Relaxed structures: I4/mmm MoSi2(001) on Fm-3m BaS(100)

10 cells of MoSi2(001) on 5 of BaS(100), with [3-10] along [01-3]; the film is strained by −0.1% and −0.1% in the plane and +0.3% along its normal. The learned potential PET-MAD placed the film on the substrate, for up to three pairs of terminations. DFT then relaxed up to 6 Å on each side of the interface, with the rest of the substrate held and the rest of the film rigid, and the same atoms of each slab alone.

The interface (30 Ba, 30 Mo, 30 S and 60 Si atoms), relaxed in r2SCAN+rVV10:
150
Lattice="4.517 9.034 0 -9.034 4.517 0 0 0 43.2" pbc="T T F"
Ba -2.255 2.259 7.23
S -9.032 4.519 7.236
S -4.515 4.519 7.236
S 0.002 4.519 7.236
Ba -6.772 6.776 7.23
Ba -2.255 6.776 7.23
Ba 2.262 6.776 7.23
S -4.515 9.036 7.236
S 0.002 9.036 7.236
Ba -2.255 11.293 7.23
S -2.257 2.264 10.361
Ba -9.03 4.521 10.37
Ba -4.513 4.521 10.37
Ba 0.004 4.521 10.37
S -6.774 6.781 10.361
S -2.257 6.781 10.361
S 2.26 6.781 10.361
Ba -4.513 9.038 10.37
Ba 0.004 9.038 10.37
S -2.257 11.298 10.361
S 0 0 13.578
Ba -2.259 2.259 13.578
S -4.517 4.517 13.578
S 0 4.517 13.578
Ba -6.775 6.776 13.578
Ba -2.259 6.776 13.578
Ba 2.259 6.776 13.578
S -4.517 9.034 13.578
S 0 9.034 13.578
Ba -2.258 11.293 13.578
Ba 0 0 16.772
S -2.259 2.259 16.772
Ba -4.517 4.517 16.772
Ba 0 4.517 16.772
S -6.775 6.776 16.772
S -2.259 6.776 16.772
S 2.259 6.776 16.772
Ba -4.517 9.034 16.772
Ba 0 9.034 16.772
S -2.258 11.293 16.772
S -9.031 4.518 19.909
Ba -2.256 6.777 19.948
Ba -2.215 2.282 19.972
S -4.532 4.455 19.952
S 0.066 4.501 19.952
Ba -6.75 6.736 19.972
Ba 2.239 6.818 19.973
S -4.577 9.053 19.952
S 0.02 9.098 19.952
Ba -2.297 11.272 19.973
S -2.252 6.778 22.912
Ba -4.39 4.35 23.143
Ba -9.028 4.52 23.06
Ba 0.176 4.641 23.142
Ba -4.681 8.915 23.143
Ba -0.116 9.207 23.142
S -1.977 2.264 23.326
S -6.767 6.504 23.326
S 2.263 7.053 23.326
S -2.526 11.294 23.326
Si -1.454 1.895 25.648
Si -7.135 5.982 25.648
Si 2.634 7.576 25.648
Si -3.048 11.664 25.648
Si -4.509 2.262 25.801
Si -6.768 9.038 25.801
Si -4.035 5.487 25.95
Si -0.958 4.995 25.95
Si -0.465 8.072 25.951
Si -3.543 8.564 25.95
Mo -9.026 4.521 26.684
Mo 0.451 3.13 27.017
Mo -5.899 4.078 27.017
Mo 1.399 9.481 27.017
Mo -4.952 10.428 27.017
Mo -2.708 3.63 27.059
Mo 0.899 6.321 27.059
Mo -5.4 7.237 27.059
Mo -1.792 9.929 27.059
Mo -2.25 6.779 27.176
Si -1.332 1.794 28.278
Si -4.509 2.262 28.304
Si -7.236 5.861 28.278
Si 2.736 7.698 28.278
Si -6.767 9.038 28.304
Si -3.168 11.765 28.278
Si -0.89 4.945 28.372
Si -4.084 5.419 28.372
Si -0.416 8.139 28.372
Si -3.61 8.613 28.372
Si 0.467 3.155 29.62
Si -2.701 3.6 29.634
Si -5.874 4.063 29.62
Si -9.025 4.521 29.635
Si 0.929 6.329 29.634
Si -5.429 7.23 29.634
Si 1.375 9.496 29.62
Si -1.799 9.958 29.634
Si -4.967 10.404 29.62
Si -2.25 6.779 29.66
Mo -1.347 1.811 30.924
Mo -4.508 2.262 30.924
Mo -0.895 4.972 30.924
Mo -4.057 5.424 30.924
Mo -7.219 5.876 30.924
Mo 2.719 7.683 30.924
Mo -0.443 8.134 30.924
Mo -3.605 8.586 30.924
Mo -6.767 9.038 30.924
Mo -3.153 11.748 30.924
Si 0.46 3.166 32.196
Si -2.702 3.618 32.196
Si -5.864 4.069 32.196
Si -9.025 4.521 32.196
Si 0.912 6.328 32.196
Si -2.25 6.779 32.196
Si -5.412 7.231 32.196
Si 1.364 9.49 32.196
Si -1.798 9.941 32.196
Si -4.96 10.393 32.196
Si -1.346 1.809 33.501
Si -4.508 2.261 33.501
Si -0.894 4.971 33.501
Si -4.056 5.423 33.501
Si -7.218 5.875 33.501
Si 2.72 7.681 33.501
Si -0.442 8.133 33.501
Si -3.604 8.585 33.501
Si -6.766 9.036 33.501
Si -3.152 11.747 33.501
Mo 0.46 3.164 34.757
Mo -2.701 3.615 34.757
Mo -5.863 4.067 34.757
Mo -9.025 4.519 34.757
Mo 0.912 6.326 34.757
Mo -2.25 6.777 34.757
Mo -5.412 7.229 34.757
Mo 1.364 9.487 34.757
Mo -1.798 9.939 34.757
Mo -4.96 10.391 34.757
Si -1.344 1.808 35.999
Si -4.506 2.26 35.999
Si -0.892 4.97 35.999
Si -4.054 5.422 35.999
Si -7.216 5.873 35.999
Si 2.721 7.68 35.999
Si -0.441 8.132 35.999
Si -3.603 8.584 35.999
Si -6.764 9.035 35.999
Si -3.151 11.745 35.999

The strained slab of I4/mmm MoSi2(001) alone (30 Mo and 60 Si atoms), relaxed in r2SCAN+rVV10:
90
Lattice="4.517 9.034 0 -9.034 4.517 0 0 0 24" pbc="T T F"
Si -1.347 1.815 6.925
Si -4.508 2.267 6.925
Si -0.895 4.977 6.925
Si -4.057 5.429 6.925
Si -7.219 5.88 6.925
Si 2.719 7.687 6.925
Si -0.443 8.139 6.925
Si -3.605 8.591 6.925
Si -6.767 9.042 6.925
Si -3.153 11.753 6.925
Mo 0.46 3.17 8.114
Mo -2.702 3.622 8.114
Mo -5.864 4.074 8.114
Mo -9.025 4.525 8.114
Mo 0.912 6.332 8.114
Mo -2.25 6.784 8.114
Mo -5.412 7.236 8.114
Mo 1.364 9.494 8.114
Mo -1.798 9.946 8.114
Mo -4.96 10.398 8.114
Si -1.347 1.815 9.404
Si -4.508 2.267 9.404
Si -0.895 4.977 9.404
Si -4.057 5.429 9.404
Si -7.219 5.88 9.404
Si 2.719 7.687 9.404
Si -0.443 8.139 9.404
Si -3.605 8.591 9.404
Si -6.767 9.042 9.404
Si -3.153 11.753 9.404
Si 0.46 3.171 10.702
Si -2.702 3.622 10.702
Si -5.864 4.074 10.702
Si -9.026 4.526 10.702
Si 0.911 6.332 10.702
Si -2.251 6.784 10.702
Si -5.412 7.236 10.702
Si 1.363 9.494 10.702
Si -1.799 9.946 10.702
Si -4.961 10.398 10.702
Mo -1.347 1.815 12.003
Mo -4.509 2.267 12.003
Mo -0.896 4.977 12.003
Mo -4.058 5.429 12.003
Mo -7.219 5.881 12.003
Mo 2.718 7.687 12.003
Mo -0.444 8.139 12.003
Mo -3.606 8.591 12.003
Mo -6.768 9.043 12.003
Mo -3.154 11.753 12.003
Si 0.459 3.171 13.274
Si -2.702 3.622 13.274
Si -5.864 4.074 13.274
Si -9.026 4.526 13.274
Si 0.911 6.333 13.274
Si -2.251 6.784 13.274
Si -5.413 7.236 13.274
Si 1.363 9.495 13.274
Si -1.799 9.946 13.274
Si -4.961 10.398 13.274
Si -1.346 1.814 14.579
Si -4.508 2.266 14.579
Si -0.895 4.976 14.579
Si -4.057 5.428 14.579
Si -7.219 5.879 14.579
Si 2.719 7.686 14.579
Si -0.443 8.138 14.579
Si -3.605 8.589 14.579
Si -6.767 9.041 14.579
Si -3.153 11.751 14.579
Mo 0.46 3.168 15.835
Mo -2.702 3.62 15.835
Mo -5.864 4.072 15.835
Mo -9.026 4.524 15.835
Mo 0.911 6.33 15.835
Mo -2.251 6.782 15.835
Mo -5.412 7.234 15.835
Mo 1.363 9.492 15.835
Mo -1.799 9.944 15.835
Mo -4.961 10.396 15.835
Si -1.345 1.813 17.077
Si -4.507 2.265 17.077
Si -0.893 4.975 17.077
Si -4.055 5.426 17.077
Si -7.217 5.878 17.077
Si 2.72 7.685 17.077
Si -0.441 8.137 17.077
Si -3.603 8.588 17.077
Si -6.765 9.04 17.077
Si -3.152 11.75 17.077
